Relaxed structures: Na3CaYSe4

In Na3CaYSe4, every Ca atom was replaced by Mg, Zn or Sr. Each began in the structure of Na3CaYSe4, and the atoms and the lattice relaxed within its symmetry.

Na3CaYSe4 (P-43m), relaxed in PBE (VASP):
{"group": "P-43m", "cell": {"a": 6.559}, "sites": [["Ca", "1a", 0, 0, 0], ["Na", "3d", 0, 0, 0.5], ["Se", "4e", 0.2539, 0.2539, 0.2539], ["Y", "1b", 0.5, 0.5, 0.5]]}

Na3MgYSe4 (P-43m), relaxed in r2SCAN (VASP):
{"group": "P-43m", "cell": {"a": 6.356}, "sites": [["Mg", "1a", 0, 0, 0], ["Na", "3d", 0, 0, 0.5], ["Se", "4e", 0.2457, 0.2457, 0.2457], ["Y", "1b", 0.5, 0.5, 0.5]]}

Na3ZnYSe4 (P-43m), unstable to distortion according to a learned potential, relaxed in r2SCAN (VASP):
{"group": "P-43m", "cell": {"a": 6.29}, "sites": [["Na", "3d", 0, 0, 0.5], ["Se", "4e", 0.2431, 0.2431, 0.2431], ["Y", "1b", 0.5, 0.5, 0.5], ["Zn", "1a", 0, 0, 0]]}

Na3SrYSe4 (P-43m), relaxed in r2SCAN (VASP):
{"group": "P-43m", "cell": {"a": 6.623}, "sites": [["Na", "3d", 0, 0, 0.5], ["Se", "4e", 0.2582, 0.2582, 0.2582], ["Sr", "1a", 0, 0, 0], ["Y", "1b", 0.5, 0.5, 0.5]]}

Na3SrYSe4 (P-43m), held on the lattice of Na3CaYSe4, relaxed in PBE (VASP):
{"group": "P-43m", "cell": {"a": 6.559}, "sites": [["Na", "3d", 0, 0, 0.5], ["Se", "4e", 0.2584, 0.2584, 0.2584], ["Sr", "1a", 0, 0, 0], ["Y", "1b", 0.5, 0.5, 0.5]]}

Na3SrYSe4 (P-43m), held on the lattice of Na3CaYSe4, relaxed in r2SCAN (VASP):
{"group": "P-43m", "cell": {"a": 6.513}, "sites": [["Na", "3d", 0, 0, 0.5], ["Se", "4e", 0.258, 0.258, 0.258], ["Sr", "1a", 0, 0, 0], ["Y", "1b", 0.5, 0.5, 0.5]]}
